Relaxed point defects in MgHgZn2Se4 (I-42m)

Each is one defect in a periodic cell, named by the atoms that it adds and removes. Nearby atoms may have rearranged, and its site needn't be the most stable one. Unless it was free, the lattice is the bulk crystal's, which may come from another functional.

One interstitial H atom (HHg6Mg6Se24Zn12, charge +1), loosely relaxed in r2SCAN+rVV10:
49
Lattice="2.8943 -8.683 -5.9226 2.8943 8.683 -5.9226 8.683 -2.8943 5.9226" pbc="T T T"
Zn 5.799 -2.854 -8.929
Zn 8.75 -0.133 -8.717
Zn 5.67 2.962 -8.713
Se 4.222 -4.233 -7.59
Se 7.261 -1.556 -7.438
Se 4.254 1.46 -7.445
Hg 6.167 -5.391 -6.384
Hg 5.805 0.012 -5.858
Hg 11.578 -0.009 -5.85
Hg 5.798 5.804 -5.869
Mg 8.72 -2.907 -5.846
H 5.175 -6.432 -4.611
Se 7.262 -4.328 -4.28
Se 13.103 -4.222 -4.317
Se 4.277 -1.5 -4.314
Se 10.087 -1.495 -4.262
Se 7.327 1.486 -4.304
Se 4.302 4.288 -4.295
Se 4.174 -7.409 -4.084
Zn 8.697 -5.864 -2.957
Zn 2.853 -0.022 -2.974
Zn 5.85 2.898 -2.98
Zn 5.737 -2.885 -2.942
Zn 11.557 -2.915 -2.916
Zn 8.678 -0.012 -2.903
Zn 11.57 2.896 -2.937
Zn 8.686 5.785 -2.936
Se 4.436 1.343 -1.65
Se 10.158 -10.144 -1.59
Se 7.199 -7.209 -1.561
Se 4.387 -4.387 -1.552
Se 10.142 -4.421 -1.597
Se 1.416 -1.416 -1.578
Se 7.17 -1.43 -1.589
Se 10.181 1.403 -1.575
Se 7.187 4.398 -1.571
Mg 5.812 -5.787 0.023
Mg 11.548 -5.778 0.027
Hg 8.662 -2.918 0.015
Mg 5.81 -0.014 0.023
Mg 11.556 0.011 0.041
Hg 8.727 2.937 0.009
Se 10.181 -7.186 1.637
Se 7.188 -4.389 1.634
Se 4.403 -1.392 1.63
Se 10.163 -1.417 1.607
Se 7.216 1.411 1.574
Zn 8.658 -0.031 2.927
Mg 8.68 -2.882 5.85

One interstitial H atom (HHg6Mg6Se24Zn12, charge -1), loosely relaxed in r2SCAN+rVV10:
49
Lattice="2.8943 -8.683 -5.9226 2.8943 8.683 -5.9226 8.683 -2.8943 5.9226" pbc="T T T"
Zn 5.819 -2.929 -8.875
Zn 5.212 3.392 -8.324
Se 4.265 1.235 -7.567
Se 4.352 -4.345 -7.519
Se 7.334 -1.534 -7.542
H 4.282 4.182 -7.246
Mg 3.148 3.054 -6.163
Mg 8.701 -2.964 -5.963
Mg 2.932 -2.928 -5.968
Hg 5.711 -5.996 -5.855
Hg 5.83 -0.092 -5.921
Se 7.284 -4.358 -4.386
Se 13.116 -4.376 -4.392
Se 10.094 -1.56 -4.371
Se 7.284 1.487 -4.375
Se 4.298 -1.538 -4.324
Se 4.375 4.321 -4.284
Se 4.176 -7.222 -4.206
Zn 5.726 -8.632 -3.016
Zn 8.647 -5.839 -2.984
Zn 11.553 -3.046 -3.046
Zn 5.832 -2.941 -3.002
Zn 8.655 -0.051 -3.04
Zn 2.897 0.034 -3.021
Zn 5.819 2.886 -2.958
Se 10.101 1.368 -1.703
Se 10.269 -10.203 -1.626
Se 7.183 -7.227 -1.601
Se 10.154 -4.463 -1.631
Se 4.462 -4.363 -1.584
Se 1.44 -1.373 -1.633
Se 7.22 -1.446 -1.633
Se 4.415 1.381 -1.615
Se 7.254 4.37 -1.627
Hg 8.711 -8.762 -0.053
Mg 5.836 -5.778 -0.006
Hg 2.992 -2.824 0.023
Hg 8.817 -2.835 0.012
Mg 0.099 0.009 0.03
Mg 5.83 -0.029 -0.043
Hg 8.699 2.816 -0.02
Se 10.108 -7.142 1.498
Se 10.331 -1.278 1.481
Se 7.226 -4.328 1.561
Se 4.436 -1.33 1.637
Se 7.204 1.361 1.593
Zn 5.831 -2.871 2.946
Zn 8.768 -0.017 2.913
Zn 8.669 -5.778 2.952

One interstitial H atom (HHg6Mg6Se24Zn12, atomic moments summing to 0.6 μB), loosely relaxed in r2SCAN+rVV10:
49
Lattice="2.8943 -8.683 -5.9226 2.8943 8.683 -5.9226 8.683 -2.8943 5.9226" pbc="T T T"
Zn 5.804 -2.846 -8.93
Zn 8.732 -0.116 -8.722
Zn 5.699 2.923 -8.711
Se 4.248 -4.201 -7.637
Se 7.283 -1.581 -7.423
Se 4.232 1.477 -7.402
Hg 5.901 -5.646 -6.114
Mg 2.927 -2.925 -5.904
Mg 8.748 -2.926 -5.851
Hg 5.804 -0.014 -5.867
Hg 11.595 0.012 -5.85
H 4.986 -6.605 -4.822
Se 13.046 -4.265 -4.337
Se 4.3 -1.523 -4.303
Se 10.112 -1.484 -4.265
Se 7.347 1.497 -4.345
Se 4.315 4.317 -4.322
Se 7.349 -4.257 -4.244
Se 4.052 -7.543 -3.978
Zn 2.911 0.013 -2.982
Zn 5.857 2.911 -3.011
Zn 8.707 -5.786 -2.938
Zn 5.82 -2.88 -2.943
Zn 11.575 -2.91 -2.902
Zn 8.698 0.018 -2.924
Se 4.474 1.384 -1.713
Se 10.185 -10.13 -1.585
Se 7.219 -7.201 -1.574
Se 4.41 -4.377 -1.572
Se 1.428 -1.37 -1.584
Se 7.189 -1.374 -1.571
Se 10.191 1.429 -1.581
Se 7.209 4.406 -1.606
Se 10.187 -4.413 -1.547
Mg 5.838 -5.773 0
Hg 2.914 -2.871 0.018
Hg 8.679 -2.893 -0.009
Mg 5.755 0.028 -0.01
Hg 8.66 2.892 0.023
Mg 11.548 5.784 -0.03
Mg 11.53 0.031 0.063
Se 7.206 -4.374 1.624
Se 4.398 -1.381 1.622
Se 10.152 -1.404 1.621
Se 7.155 1.4 1.588
Se 10.21 -7.187 1.653
Zn 8.669 0.026 2.936
Zn 8.702 -5.765 2.985
Zn 5.814 -2.871 2.98

One interstitial Ag atom (AgHg6Mg6Se24Zn12, charge +1), relaxed in r2SCAN+rVV10:
49
Lattice="2.8943 -8.683 -5.9226 2.8943 8.683 -5.9226 8.683 -2.8943 5.9226" pbc="T T T"
Zn 5.807 -2.909 -8.883
Zn 8.673 0.007 -8.881
Zn 5.789 2.887 -8.88
Se 4.296 -4.284 -7.531
Se 7.288 -1.499 -7.535
Se 4.318 1.463 -7.541
Mg 2.899 -8.673 -5.926
Hg 5.744 -5.799 -5.918
Mg 8.685 -2.889 -5.94
Hg 5.823 -0.003 -5.926
Hg 11.579 0.001 -5.918
Mg 3.001 2.892 -5.941
Hg 5.802 5.783 -5.906
Se 7.27 -4.289 -4.358
Se 4.293 -1.494 -4.351
Se 4.288 -7.286 -4.317
Se 13.099 -4.292 -4.31
Se 10.09 -1.51 -4.332
Se 7.291 1.498 -4.324
Se 4.316 4.296 -4.314
Zn 5.707 -2.976 -3.041
Zn 11.585 -2.892 -2.976
Zn 8.69 -0.009 -3.013
Zn 5.797 2.883 -2.972
Zn 8.593 -5.7 -2.893
Zn 2.975 -0.072 -2.887
Se 7.113 -1.43 -1.653
Se 10.251 1.43 -1.657
Se 10.171 -10.184 -1.595
Se 7.187 -7.196 -1.595
Se 4.376 -4.402 -1.594
Se 10.189 -4.385 -1.612
Se 1.414 -1.397 -1.583
Se 4.378 1.432 -1.602
Se 7.182 4.388 -1.619
Mg 5.79 -5.796 -0.01
Mg 11.574 -5.799 -0.013
Hg 8.691 -2.984 0.009
Mg 5.691 -0.001 -0.003
Ag 8.683 0.009 -0.005
Hg 8.681 3.013 0.012
Se 10.193 -7.2 1.586
Se 7.17 -4.385 1.604
Se 4.373 -1.405 1.619
Se 10.254 -1.415 1.648
Se 7.116 1.427 1.649
Zn 8.772 -5.713 2.879
Zn 5.783 -2.88 2.971
Zn 8.677 0.003 3.014

One interstitial Ag atom (AgHg6Mg6Se24Zn12, charge -1), relaxed in r2SCAN+rVV10:
49
Lattice="2.8943 -8.683 -5.9226 2.8943 8.683 -5.9226 8.683 -2.8943 5.9226" pbc="T T T"
Se 4.76 -1.04 -9.613
Zn 8.667 -0.032 -8.857
Zn 5.76 2.852 -8.843
Zn 5.934 -2.933 -8.655
Se 4.294 -4.337 -7.48
Se 7.467 -1.55 -7.346
Se 4.272 1.624 -7.324
Hg 5.816 -0.033 -6.01
Hg 11.571 -0.019 -5.857
Mg 8.632 2.89 -5.857
Hg 5.741 -5.853 -5.842
Mg 8.774 -3.095 -5.844
Se 4.308 -1.513 -4.364
Se 4.25 -7.342 -4.305
Ag 11.675 -5.558 -4.254
Se 7.244 -4.35 -4.258
Se 10.127 -1.626 -4.313
Se 7.229 1.445 -4.324
Se 4.216 4.365 -4.349
Zn 8.623 -0.138 -3.06
Zn 5.671 2.873 -3.06
Zn 5.717 -2.938 -2.95
Zn 2.908 -0.034 -2.999
Zn 8.591 -5.872 -2.886
Zn 11.536 2.791 -2.888
Zn 8.583 5.755 -2.882
Zn 11.544 -2.784 -2.708
Se 10.107 1.162 -1.722
Se 7.025 4.28 -1.684
Se 10.145 -10.15 -1.575
Se 4.351 -4.417 -1.561
Se 7.135 -1.457 -1.62
Se 1.45 -1.41 -1.636
Se 4.318 1.411 -1.635
Se 7.115 -7.228 -1.505
Se 10.105 -4.422 -1.539
Hg 9.705 3.836 -0.866
Mg 5.77 0.029 -0.095
Mg 11.565 -5.815 0.014
Hg 2.913 -2.828 0.033
Mg 11.481 5.665 -0.004
Hg 8.605 -2.907 0.056
Mg 11.424 0.081 0.075
Se 10.19 -7.211 1.622
Se 7.16 -4.408 1.648
Se 10.116 -1.414 1.641
Se 4.421 -1.349 1.597
Se 7.079 1.358 1.625
Zn 8.61 -0.001 2.985

One interstitial Ag atom (AgHg6Mg6Se24Zn12, atomic moments summing to 0.6 μB), relaxed in r2SCAN+rVV10:
49
Lattice="2.8943 -8.683 -5.9226 2.8943 8.683 -5.9226 8.683 -2.8943 5.9226" pbc="T T T"
Zn 8.657 -0.027 -8.843
Zn 5.77 2.855 -8.837
Zn 5.92 -2.945 -8.702
Se 4.29 -4.348 -7.503
Se 7.392 -1.528 -7.37
Se 4.29 1.575 -7.358
Mg 2.907 -2.911 -5.929
Hg 5.791 -0.037 -5.921
Hg 11.564 -0.026 -5.874
Mg 8.629 2.899 -5.866
Hg 5.769 -5.823 -5.843
Mg 8.743 -2.999 -5.823
Se 4.274 -7.315 -4.295
Se 7.264 -4.336 -4.259
Se 10.106 -1.554 -4.273
Se 4.279 -1.513 -4.319
Se 7.25 1.469 -4.294
Se 4.272 4.327 -4.31
Ag 11.574 -5.626 -4.168
Se 13.392 -4.003 -3.886
Zn 8.63 -0.062 -2.987
Zn 2.868 -0.026 -2.971
Zn 11.602 2.799 -3.004
Zn 5.724 2.853 -2.987
Zn 8.589 5.816 -2.987
Zn 8.575 -5.868 -2.869
Zn 5.743 -2.924 -2.948
Zn 11.556 -2.791 -2.764
Se 10.212 1.245 -1.697
Se 7.065 4.394 -1.676
Se 10.122 -10.217 -1.564
Se 4.359 -4.404 -1.572
Se 10.128 -4.415 -1.559
Se 1.399 -1.446 -1.63
Se 7.161 -1.446 -1.606
Se 4.314 1.405 -1.618
Se 7.108 -7.234 -1.495
Hg 9.535 3.697 -0.808
Mg 5.755 0.007 -0.099
Hg 2.893 -2.871 0.022
Hg 8.628 -2.909 0.049
Mg 11.579 5.745 -0.028
Mg 11.501 0.05 0.094
Se 10.229 -7.236 1.576
Se 7.163 -4.406 1.641
Se 10.126 -1.416 1.632
Se 4.368 -1.341 1.565
Se 7.022 1.274 1.686
Zn 8.612 -0.056 3.002

One interstitial F atom (FHg6Mg6Se24Zn12, charge +1), loosely relaxed in r2SCAN+rVV10:
49
Lattice="2.8943 -8.683 -5.9226 2.8943 8.683 -5.9226 8.683 -2.8943 5.9226" pbc="T T T"
Zn 5.778 -2.813 -8.964
Zn 8.763 -0.227 -8.948
Zn 5.863 2.841 -8.221
Se 4.198 -4.2 -7.736
Se 7.264 -1.493 -7.523
Se 4.211 1.409 -7.359
Hg 5.849 -5.384 -6.146
Mg 8.712 -2.888 -5.939
Mg 8.732 2.789 -5.857
Hg 5.804 -0.086 -5.805
Mg 2.859 2.903 -5.817
Hg 5.771 5.849 -5.754
Mg 3.211 -8.453 -5.677
F 4.778 -8.296 -4.577
Se 3.337 -5.979 -4.615
Se 13.157 -4.157 -4.382
Se 10.095 -1.443 -4.369
Se 7.285 -4.278 -4.322
Se 4.23 -1.576 -4.297
Se 7.252 1.484 -4.27
Se 4.297 4.283 -4.265
Zn 8.694 -5.83 -3.018
Zn 5.772 -2.914 -2.952
Zn 11.586 -2.863 -3.043
Zn 8.682 -0.013 -2.97
Zn 8.819 5.623 -2.961
Zn 2.876 -0.036 -2.945
Zn 5.755 2.86 -2.879
Zn 11.486 3.021 -2.669
Se 7.057 -7.185 -1.769
Se 10.141 -4.348 -1.704
Se 7.168 -1.396 -1.62
Se 10.179 1.36 -1.555
Se 7.214 4.356 -1.593
Se 1.439 -1.386 -1.49
Se 4.283 1.407 -1.536
Se 4.481 -4.304 -1.375
Hg 8.543 -8.83 -0.356
Mg 11.553 -5.732 -0.124
Hg 8.712 -2.854 -0.06
Mg 5.765 0.002 -0.02
Hg 8.737 2.954 0.062
Se 10.161 -7.342 1.322
Se 7.349 -4.512 1.555
Se 4.586 -1.513 1.641
Se 10.156 -1.456 1.622
Se 7.194 1.388 1.552
Zn 8.599 -0.084 2.921
Se 7.372 -1.644 4.321

One interstitial F atom (FHg6Mg6Se24Zn12, atomic moments summing to 0.7 μB), relaxed in r2SCAN+rVV10:
49
Lattice="2.8943 -8.683 -5.9226 2.8943 8.683 -5.9226 8.683 -2.8943 5.9226" pbc="T T T"
Zn 5.799 -2.778 -9.011
Zn 8.797 -0.242 -8.89
Zn 5.602 3.056 -8.603
Se 4.329 -4.205 -7.745
Se 7.272 -1.509 -7.496
Se 4.249 1.452 -7.437
Hg 6.011 -5.533 -6.149
Hg 11.507 -0.073 -6.048
Mg 2.924 -3.15 -5.89
Mg 8.703 -2.886 -5.904
Hg 5.78 -0.052 -5.853
Mg 8.655 2.841 -5.924
Mg 2.871 2.905 -5.868
Mg 3.224 -8.413 -5.657
Se 3.621 -5.974 -4.828
F 4.762 -8.568 -4.533
Se 13.131 -4.123 -4.383
Se 7.325 -4.285 -4.28
Se 4.246 -1.584 -4.337
Se 10.084 -1.492 -4.295
Se 7.271 1.47 -4.297
Se 4.315 4.318 -4.328
Zn 5.756 -2.915 -2.951
Zn 2.851 -0.066 -2.992
Zn 5.784 2.898 -2.954
Zn 8.706 -5.829 -2.938
Zn 11.561 -2.932 -2.941
Zn 8.68 -0.011 -2.931
Zn 8.778 5.72 -2.908
Zn 11.46 3.019 -2.808
Se 7.089 -7.213 -1.695
Se 10.233 -10.242 -1.56
Se 10.231 -4.488 -1.562
Se 7.193 -1.44 -1.598
Se 4.377 1.345 -1.624
Se 7.188 4.381 -1.583
Se 4.37 -4.339 -1.503
Se 1.357 -1.331 -1.534
Se 10.139 1.406 -1.534
Hg 8.732 -2.952 -0.032
Hg 2.876 -2.789 0.039
Mg 5.814 -0.014 -0.006
Hg 8.711 2.977 0.086
Se 9.908 -7.133 1.634
Se 7.186 -4.426 1.56
Se 4.559 -1.507 1.609
Se 10.156 -1.434 1.598
Se 7.196 1.399 1.587
Zn 8.653 -0.034 2.963

One interstitial F atom (FHg16Mg16Se64Zn32, charge -1), relaxed in r2SCAN+rVV10:
129
Lattice="11.5774 11.5774 0 -11.5774 11.5774 0 0 11.5774 11.8453" pbc="T T T"
Mg 0.006 5.795 0.004
Mg 5.786 11.585 0.008
Hg 2.898 20.236 0.001
Mg -5.533 17.114 0.254
F -4.446 16.018 1.387
Se -1.406 4.398 1.592
Se -4.396 7.198 1.596
Se 1.372 7.235 1.592
Se -7.195 10.183 1.584
Se -1.413 10.194 1.592
Se 4.345 10.215 1.586
Se -4.375 12.937 1.566
Se -10.212 12.96 1.617
Se 1.378 12.989 1.605
Se 7.183 12.985 1.612
Se -1.361 15.943 1.553
Se -7.402 15.988 1.601
Se 4.379 15.97 1.581
Se 1.393 18.767 1.598
Se -4.413 18.974 1.623
Se -1.377 21.784 1.608
Zn -5.657 14.684 2.757
Zn -3.081 17.237 2.76
Zn 0.001 2.917 2.963
Zn -2.884 5.813 2.956
Zn 2.818 5.847 2.985
Zn -5.785 8.709 2.958
Zn -0.015 8.718 2.957
Zn 5.752 8.799 2.991
Zn -8.655 11.609 2.971
Zn -2.916 11.581 2.961
Zn 2.875 11.605 2.96
Zn 8.702 11.598 2.964
Zn 0.005 14.513 2.959
Zn 5.778 14.491 2.958
Zn 2.894 17.371 2.956
Zn -0.025 20.242 2.976
Se -7.216 13.148 4.219
Se -1.553 18.801 4.229
Se -1.492 7.307 4.323
Se -4.303 10.098 4.337
Se 1.494 10.1 4.324
Se -1.5 13.095 4.305
Se 4.295 13.084 4.321
Se -10.1 15.882 4.344
Se 1.504 15.891 4.331
Se 7.298 15.878 4.304
Se -7.301 18.905 4.32
Se 4.306 18.866 4.31
Se 1.526 21.643 4.297
Se -4.274 21.704 4.347
Se -1.473 24.659 4.33
Se -4.299 15.889 4.415
Mg -2.895 8.706 5.922
Mg 2.882 8.698 5.926
Hg -0.026 11.585 5.909
Mg -8.645 14.446 5.871
Mg -2.883 14.463 5.948
Mg 2.883 14.471 5.918
Mg 8.687 14.475 5.911
Hg 5.788 17.348 5.918
Hg -5.842 17.389 5.938
Hg -0.032 17.436 5.881
Hg 11.564 17.363 5.926
Mg -2.862 20.225 5.873
Mg 2.909 20.255 5.927
Hg -5.804 23.144 5.934
Hg 0.022 23.111 5.901
Hg 5.688 23.181 5.882
Se -1.511 10.106 7.534
Se -4.325 13.07 7.509
Se 1.483 13.081 7.519
Se -7.317 15.873 7.524
Se -1.485 15.896 7.514
Se 4.288 15.858 7.513
Se 1.536 18.842 7.535
Se -10.101 18.886 7.519
Se -4.296 18.884 7.504
Se 7.289 18.869 7.502
Se -1.471 21.618 7.501
Se -7.303 21.669 7.535
Se -4.277 24.634 7.501
Se 1.535 24.627 7.49
Se -1.482 27.439 7.512
Se 4.311 21.628 7.55
Zn 5.817 14.477 8.849
Zn -2.866 23.131 8.841
Zn 0.037 26.029 8.838
Zn -0.005 8.712 8.888
Zn 2.888 11.601 8.889
Zn -5.789 14.492 8.873
Zn 0.005 14.502 8.875
Zn -8.703 17.385 8.877
Zn -2.895 17.383 8.864
Zn 2.964 17.38 8.93
Zn 8.696 17.375 8.851
Zn 5.784 20.201 8.933
Zn -5.772 20.284 8.875
Zn 0.048 20.256 8.885
Zn 2.902 23.13 8.889
Zn 8.648 23.176 8.881
Se -1.392 12.986 10.224
Se -4.383 15.982 10.235
Se 1.402 15.987 10.236
Se -7.177 18.775 10.222
Se -1.381 18.765 10.229
Se -4.373 21.769 10.232
Se 7.175 21.769 10.241
Se -1.322 24.49 10.185
Se -7.174 24.568 10.225
Se 4.405 24.556 10.23
Se -4.321 27.503 10.155
Se 1.4 27.545 10.227
Se -1.391 30.358 10.232
Se 4.56 18.608 10.342
Se 1.464 21.703 10.277
Se -10.169 21.768 10.253
Mg -0.005 11.588 11.835
Hg 2.836 14.411 11.816
Mg -5.791 17.373 11.835
Hg 3.027 20.118 11.802
Hg -2.883 20.243 11.83
Hg 8.717 20.301 11.825
Mg -5.792 23.15 11.828
Mg 0.039 23.118 11.839
Hg -2.836 25.961 11.786
Hg 2.885 26.018 11.827
Hg 8.681 26.029 11.834
Mg 0.009 28.949 11.829

One interstitial Ni atom (Hg6Mg6NiSe24Zn12, charge +2, atomic moments summing to 1.7 μB), loosely relaxed in r2SCAN+rVV10:
49
Lattice="2.8943 -8.683 -5.9226 2.8943 8.683 -5.9226 8.683 -2.8943 5.9226" pbc="T T T"
Zn 5.892 -2.935 -8.87
Zn 8.681 -0.026 -8.908
Zn 5.772 2.918 -8.864
Se 4.266 -4.296 -7.552
Se 7.279 -1.479 -7.533
Se 4.314 1.488 -7.515
Mg 8.669 -2.873 -5.942
Hg 5.81 0.011 -5.903
Mg 2.93 2.898 -5.933
Mg 8.646 2.88 -5.936
Mg 2.889 -2.9 -5.846
Hg 5.938 -6.017 -5.731
Se 10.075 -1.483 -4.354
Se 4.329 4.315 -4.365
Se 4.233 -7.311 -4.298
Se 7.258 -4.259 -4.341
Se 13.086 -4.273 -4.345
Se 4.311 -1.484 -4.321
Se 7.283 1.495 -4.307
Ni 11.659 -5.715 -3.105
Zn 5.743 -2.909 -2.956
Zn 2.898 -0.044 -2.956
Zn 8.712 0.016 -2.992
Zn 5.799 2.923 -3
Zn 8.521 -5.772 -2.927
Zn 11.538 -2.782 -2.937
Se 10.132 -10.203 -1.59
Se 7.139 -7.22 -1.591
Se 4.377 -4.388 -1.597
Se 10.178 -4.426 -1.634
Se 1.418 -1.417 -1.6
Se 7.21 -1.406 -1.646
Se 4.386 1.428 -1.642
Se 10.204 1.377 -1.608
Se 7.161 4.429 -1.632
Hg 8.626 2.858 -0.186
Mg 0.046 0.028 -0.08
Mg 5.805 0.013 -0.075
Hg 8.686 -8.646 0.004
Hg 2.965 -2.84 0.012
Hg 8.47 -2.726 0.189
Se 10.161 -7.198 1.615
Se 7.176 -4.447 1.608
Se 10.229 -1.415 1.589
Se 4.449 -1.347 1.582
Se 7.208 1.419 1.685
Zn 5.792 -2.903 2.924
Zn 8.703 -5.79 2.979
Zn 8.704 -0.156 2.997

One interstitial Ni atom (Hg6Mg6NiSe24Zn12, charge +4, atomic moments summing to 3.1 μB), relaxed in r2SCAN+rVV10:
49
Lattice="2.8943 -8.683 -5.9226 2.8943 8.683 -5.9226 8.683 -2.8943 5.9226" pbc="T T T"
Zn 5.98 -2.949 -8.871
Zn 8.689 -0.031 -8.893
Zn 5.777 2.906 -8.851
Se 4.294 -4.282 -7.575
Se 7.298 -1.475 -7.516
Se 4.337 1.477 -7.497
Mg 8.675 -2.89 -5.905
Mg 2.947 2.888 -5.898
Mg 8.667 2.876 -5.891
Mg 2.912 -2.903 -5.818
Hg 5.823 0.005 -5.85
Hg 5.954 -6.085 -5.705
Se 10.093 -1.477 -4.358
Se 4.387 4.315 -4.376
Se 4.217 -7.344 -4.272
Se 7.239 -4.284 -4.34
Se 4.314 -1.486 -4.299
Se 7.301 1.481 -4.283
Se 13.017 -4.378 -4.237
Ni 11.572 -5.816 -3.025
Zn 5.749 -2.915 -2.957
Zn 8.718 -0.01 -2.971
Zn 5.819 2.914 -2.984
Zn 8.522 -5.771 -2.939
Zn 11.554 -2.737 -2.932
Zn 2.902 -0.048 -2.941
Zn 11.617 2.878 -2.929
Se 10.199 -4.432 -1.653
Se 7.229 -1.442 -1.651
Se 4.383 1.432 -1.65
Se 10.153 -10.212 -1.577
Se 7.157 -7.221 -1.592
Se 4.391 -4.403 -1.595
Se 1.428 -1.434 -1.579
Se 10.233 1.345 -1.614
Se 7.166 4.44 -1.635
Hg 8.687 2.889 -0.257
Mg 5.797 -0.017 -0.124
Hg 8.705 -8.651 0.012
Hg 3.006 -2.833 0.022
Mg 0.015 -0.028 -0.028
Hg 8.46 -2.702 0.22
Se 10.17 -7.215 1.619
Se 7.205 -4.45 1.635
Se 10.243 -1.429 1.605
Se 4.472 -1.342 1.595
Se 7.236 1.423 1.672
Zn 5.811 -2.909 2.936
Zn 8.729 -0.173 2.999

One interstitial Ni atom (Hg6Mg6NiSe24Zn12), loosely relaxed in r2SCAN+rVV10:
49
Lattice="2.8943 -8.683 -5.9226 2.8943 8.683 -5.9226 8.683 -2.8943 5.9226" pbc="T T T"
Zn 5.859 -2.96 -8.868
Zn 8.674 -0.006 -8.87
Zn 5.772 2.901 -8.874
Se 4.327 -4.304 -7.481
Se 7.308 -1.512 -7.498
Se 4.269 1.552 -7.482
Hg 5.768 0.002 -5.966
Mg 2.911 -2.892 -5.917
Mg 8.7 -2.926 -5.918
Mg 8.668 2.901 -5.916
Hg 5.821 -5.908 -5.841
Se 4.329 4.292 -4.361
Se 4.24 -7.332 -4.306
Se 7.29 -4.313 -4.319
Se 4.319 -1.502 -4.328
Se 10.111 -1.53 -4.345
Se 7.289 1.459 -4.347
Se 13.15 -4.253 -4.174
Ni 11.982 -6.237 -3.754
Zn 5.811 -2.889 -2.965
Zn 2.921 -0.029 -2.966
Zn 8.711 -0.027 -3.005
Zn 5.787 2.855 -3.028
Zn 8.652 -5.785 -2.909
Zn 11.587 -2.857 -2.914
Se 10.16 1.407 -1.668
Se 7.137 4.458 -1.737
Se 10.21 -10.208 -1.581
Se 7.161 -7.199 -1.569
Se 4.405 -4.389 -1.621
Se 10.194 -4.397 -1.595
Se 1.418 -1.433 -1.621
Se 7.234 -1.418 -1.616
Se 4.41 1.393 -1.615
Hg 8.551 3.003 -0.164
Hg 8.699 -8.694 -0.015
Hg 2.955 -2.874 -0.002
Hg 8.714 -2.917 0.013
Mg 5.853 0.003 -0.05
Mg 11.51 0.073 0.004
Mg 11.577 5.704 -0.018
Se 10.192 -7.198 1.574
Se 7.193 -4.39 1.59
Se 10.22 -1.427 1.601
Se 4.414 -1.342 1.571
Se 7.116 1.305 1.744
Zn 8.692 -5.814 2.931
Zn 5.831 -2.839 2.904
Zn 8.762 -0.055 2.981

One interstitial Ni atom (Hg6Mg6NiSe24Zn12, charge +1, atomic moments summing to 0.9 μB), loosely relaxed in r2SCAN+rVV10:
49
Lattice="2.8943 -8.683 -5.9226 2.8943 8.683 -5.9226 8.683 -2.8943 5.9226" pbc="T T T"
Zn 8.66 0.021 -8.88
Zn 5.756 2.931 -8.871
Zn 5.933 -2.886 -8.837
Se 4.346 -4.283 -7.504
Se 7.319 -1.451 -7.466
Se 4.299 1.543 -7.478
Mg 2.901 -2.875 -5.925
Mg 8.692 -2.887 -5.896
Hg 5.768 0.024 -5.891
Mg 2.891 2.932 -5.882
Mg 8.654 2.918 -5.908
Hg 5.899 -5.997 -5.769
Se 4.207 -7.312 -4.308
Se 7.227 -4.259 -4.334
Se 4.267 -1.471 -4.313
Se 10.098 -1.491 -4.32
Se 7.286 1.502 -4.304
Se 4.337 4.323 -4.324
Se 13.08 -4.28 -4.202
Ni 11.854 -6.247 -3.525
Zn 5.741 -2.867 -2.952
Zn 2.849 -0.004 -2.964
Zn 8.681 -0.01 -2.983
Zn 5.81 2.913 -2.97
Zn 8.575 -5.713 -2.909
Zn 11.564 -2.81 -2.886
Se 10.223 1.372 -1.652
Se 10.152 -10.162 -1.568
Se 7.14 -7.167 -1.585
Se 4.378 -4.381 -1.605
Se 10.162 -4.375 -1.594
Se 1.388 -1.408 -1.594
Se 7.206 -1.417 -1.621
Se 4.382 1.407 -1.637
Se 7.184 4.436 -1.615
Hg 8.705 2.889 -0.197
Mg 5.773 -0.043 -0.08
Hg 8.657 -8.634 0.013
Hg 2.942 -2.855 -0.005
Hg 8.654 -2.913 0.027
Mg 11.543 5.748 -0.027
Se 10.183 -7.168 1.58
Se 7.161 -4.378 1.618
Se 10.163 -1.395 1.594
Se 4.389 -1.345 1.599
Se 7.052 1.405 1.642
Zn 8.697 -5.77 2.927
Zn 5.794 -2.84 2.941
Zn 8.709 -0.07 3.011

One interstitial Ni atom (Hg6Mg6NiSe24Zn12, charge +3, atomic moments summing to 2.4 μB), loosely relaxed in r2SCAN+rVV10:
49
Lattice="2.8943 -8.683 -5.9226 2.8943 8.683 -5.9226 8.683 -2.8943 5.9226" pbc="T T T"
Zn 5.976 -2.927 -8.87
Zn 8.682 -0.026 -8.906
Zn 5.765 2.932 -8.854
Se 4.271 -4.263 -7.589
Se 7.288 -1.457 -7.506
Se 4.324 1.496 -7.496
Mg 8.668 -2.874 -5.928
Hg 5.805 0.022 -5.873
Mg 2.939 2.906 -5.917
Mg 8.656 2.881 -5.941
Mg 2.9 -2.888 -5.827
Hg 5.925 -6.091 -5.702
Se 7.229 -4.278 -4.366
Se 10.079 -1.473 -4.358
Se 4.363 4.323 -4.369
Se 4.188 -7.344 -4.278
Se 4.307 -1.472 -4.309
Se 7.294 1.504 -4.302
Se 13.02 -4.355 -4.242
Ni 11.557 -5.799 -3.057
Zn 5.74 -2.913 -2.965
Zn 8.717 0.026 -2.997
Zn 5.818 2.931 -2.999
Zn 8.5 -5.765 -2.948
Zn 11.552 -2.722 -2.939
Zn 2.882 -0.041 -2.946
Se 10.188 -4.426 -1.666
Se 7.227 -1.42 -1.668
Se 4.371 1.448 -1.657
Se 10.131 -10.191 -1.587
Se 7.151 -7.217 -1.605
Se 4.389 -4.388 -1.603
Se 1.409 -1.416 -1.586
Se 10.228 1.365 -1.615
Se 7.162 4.453 -1.633
Hg 8.673 2.892 -0.264
Mg 5.777 -0.014 -0.134
Hg 8.687 -8.632 0.005
Hg 2.988 -2.833 -0.008
Hg 8.428 -2.701 0.218
Se 10.169 -7.198 1.607
Se 7.181 -4.453 1.613
Se 10.227 -1.419 1.583
Se 4.463 -1.331 1.586
Se 7.219 1.425 1.655
Zn 5.805 -2.896 2.916
Zn 8.72 -5.791 2.973
Zn 8.716 -0.172 2.995
Mg 8.683 -2.9 5.851
